Relaxed surfaces of Sc2Nb2F13 (P-1)

Miller indices refer to the conventional cell with roughly a = 5.5 Å, b = 5.6 Å, c = 7.8 Å, alpha = 96.6°, beta = 99.9°, gamma = 90.6°. A slab's termination, or an adsorbate's site, needn't be the most stable one. Unless it was free, the lattice is the bulk crystal's, which may come from another functional.

A (001) slab (26 F, 4 Nb and 4 Sc atoms, net moment 6 μB), relaxed in r2SCAN with the first 14 atoms held:
34
Lattice="5.5386 0 0 -0.0568 5.6086 0 0 0 30.5075" pbc="T T F"
F 3.328 1.322 12.911
Nb 4.985 0.062 13.077
F 0.466 1.823 13.449
Sc 2.182 2.896 13.447
F 1.024 4.54 13.643
F 3.793 4.055 13.767
F 4.725 0.424 15.076
F 2.258 2.47 15.432
F 3.133 4.447 16.741
F 0.363 3.962 16.865
F 0.978 1.071 17.058
Sc 4.744 5.606 17.061
Nb 1.998 2.831 17.43
F 3.654 1.572 17.597
F 5.506 1.465 7.706
F 4.714 4.782 9.015
F 2.218 2.171 9.129
Sc 0.529 0.826 9.329
F 1.949 5.035 9.256
Nb 3.319 3.63 9.898
F 4.734 2.164 10.214
F 0.639 0.381 11.4
F 4.064 4.723 11.434
F 2.023 3.245 11.452
F 0.806 2.512 19.108
F 2.862 3.779 19.073
F 4.903 5.257 19.055
F 2.248 0.729 20.293
Nb 3.607 4.872 20.609
Sc 0.916 2.067 21.178
F 4.977 3.467 21.251
F 4.765 0.722 21.379
F 2.213 3.72 21.493
F 1.477 1.429 22.801

A (001) slab (26 F, 4 Nb and 4 Sc atoms, net moment 6 μB), relaxed in r2SCAN:
34
Lattice="5.5386 0 0 -0.0568 5.6086 0 0 0 29.7961" pbc="T T F"
F 3.767 3.367 7.598
F 4.678 5.447 8.597
F 1.761 2.464 8.693
F 1.925 5.311 8.825
Sc 0.541 1.052 9.331
Nb 3.295 3.88 9.323
F 4.703 2.419 9.892
F 3.989 4.937 10.911
F 2.219 3.194 10.985
F 0.779 0.348 11.106
Nb 4.939 0.074 12.741
F 3.203 1.245 12.665
F 0.372 1.923 12.958
Sc 2.129 2.891 13.055
F 3.78 4.011 13.29
F 1.031 4.547 13.255
F 4.803 0.384 14.761
F 2.179 2.509 15.035
F 0.356 3.955 16.541
F 3.146 4.491 16.506
Sc 4.854 0.002 16.741
F 1.073 0.97 16.838
F 3.78 1.648 17.131
Nb 2.043 2.82 17.055
F 0.665 2.545 18.69
F 4.707 5.308 18.811
F 2.938 3.565 18.885
F 2.279 0.475 19.904
Sc 0.903 1.841 20.465
Nb 3.631 4.622 20.473
F 5.001 3.191 20.971
F 5.222 0.43 21.103
F 2.248 3.055 21.199
F 3.159 5.135 22.198

A (010) slab (26 F, 4 Nb and 4 Sc atoms, net moment 6 μB), relaxed in r2SCAN with the first 12 atoms held:
34
Lattice="5.5386 0 0 1.3458 7.6794 0 0 0 25.7177" pbc="T T F"
Nb 2.081 6.829 11.227
F 1.948 0.861 11.436
Sc 1.897 2.866 11.633
F 1.821 4.887 11.822
F 5.963 7.143 12.459
F 3.613 2.995 12.698
F 3.101 6.667 13.02
F 0.751 2.519 13.259
F 4.893 4.775 13.896
Sc 4.817 6.796 14.085
F 3.42 1.122 14.282
Nb 4.633 2.833 14.49
F 5.235 6.285 6.578
F 0.547 2.11 7.605
F 3.652 0.704 8.322
F 4.57 4.182 8.264
Sc 4.979 6.226 8.382
Nb 4.815 2.252 8.943
F 6.536 5.971 9.561
F 3.593 6.398 9.801
F 3.144 2.791 10.029
F 5.379 0.705 10.099
F 5.803 3.221 10.426
F 6.45 6.441 15.291
F 5.528 1.278 15.619
F 3.57 6.872 15.689
F 3.121 3.264 15.917
F 5.717 3.691 16.156
Nb 1.899 7.411 16.775
Sc 1.735 3.437 17.335
F 1.717 1.279 17.396
F 2.144 5.48 17.454
F 6.167 7.552 18.113
F 1.479 3.378 19.14

A (110) slab (39 F, 6 Nb and 6 Sc atoms, net moment 9 μB), relaxed in r2SCAN with the first 22 atoms held:
51
Lattice="7.7964 0 0 -0.3148 7.9162 0 0 0 26.9873" pbc="T T F"
F 0.379 3.278 11.288
F 0.812 0.15 11.364
F 5.884 7.754 11.575
F 3.475 7.441 11.785
F 3.908 4.313 11.861
F 7.213 5.618 12.816
F 5.786 3.294 13.08
Nb 7.236 7.682 13.127
Sc -0.044 3.714 13.219
F 3.489 1.814 13.394
F 1.934 4.148 13.383
F 0.157 1.738 13.594
F 1.397 7.32 13.605
Sc 3.375 7.754 13.769
F 5.656 0.258 13.907
Nb 3.891 3.786 13.861
F 3.914 5.85 14.172
F 7.22 7.155 15.127
F -0.144 4.027 15.203
F 5.243 3.714 15.413
F 2.833 3.401 15.623
F 3.266 0.274 15.699
F 0.711 7.637 7.46
F 5.02 3.355 8.176
F 0.493 2.149 8.997
F 6.554 0.046 9.111
Sc 0.872 0.165 9.226
F 2.531 3.954 9.224
F 2.982 0.512 9.369
Nb 0.53 4.135 9.454
F 0.935 6.089 9.649
F 4.257 6.051 9.576
Sc 4.49 4.035 9.817
F 6.439 4.625 10.042
Nb 4.797 0.107 10.122
F 4.81 2.12 10.549
F 6.679 1.581 16.432
Nb 6.654 3.6 16.9
F 4.781 7.091 17.013
F 2.636 5.64 17.097
Sc 6.748 7.601 17.152
F 6.95 5.58 17.429
F 0.974 7.846 17.421
F 0.688 3.272 17.633
Sc 2.799 3.638 17.724
Nb 2.922 7.552 17.656
F 4.91 3.763 17.9
F 3.227 1.657 17.953
F 6.767 0.353 18.844
F 2.577 4.22 19.436
F 3.283 7.321 19.422

A (100) slab (26 F, 4 Nb and 4 Sc atoms, net moment 6 μB), relaxed in r2SCAN with the first 12 atoms held:
34
Lattice="5.6089 0 0 -0.8914 7.7453 0 0 0 25.8989" pbc="T T F"
Nb 0.903 0.502 11.299
F 1.267 2.515 11.396
Sc 0.841 4.456 11.814
F 0.408 6.386 12.204
F 2.653 0.687 12.385
F 4.793 4.064 12.903
F 5.365 0.775 12.996
F 1.896 4.152 13.513
F 3.25 6.198 13.695
Sc 3.709 0.383 14.085
F 3.282 2.324 14.503
Nb 3.646 4.337 14.6
F 4.341 1.315 7.021
F 4.657 5.154 7.466
F 2.711 6.823 8.577
Sc 3.617 1.234 8.691
F 3.191 3.288 8.749
Nb 3.827 5.22 9.109
F 1.821 0.808 9.398
F 4.7 6.712 10.119
F 4.852 1.328 10.22
F -0.439 4.202 10.229
F 2.467 5.059 10.696
F 1.191 7.525 15.203
F 4.988 0.636 15.67
F -0.303 3.511 15.678
F 4.567 5.872 15.78
F 2.729 4.031 16.5
Nb -0.169 7.364 16.79
F 1.358 1.551 17.15
Sc 0.932 3.605 17.208
F 0.946 5.761 17.322
F 4.61 7.43 18.433
F 0.208 3.523 18.878
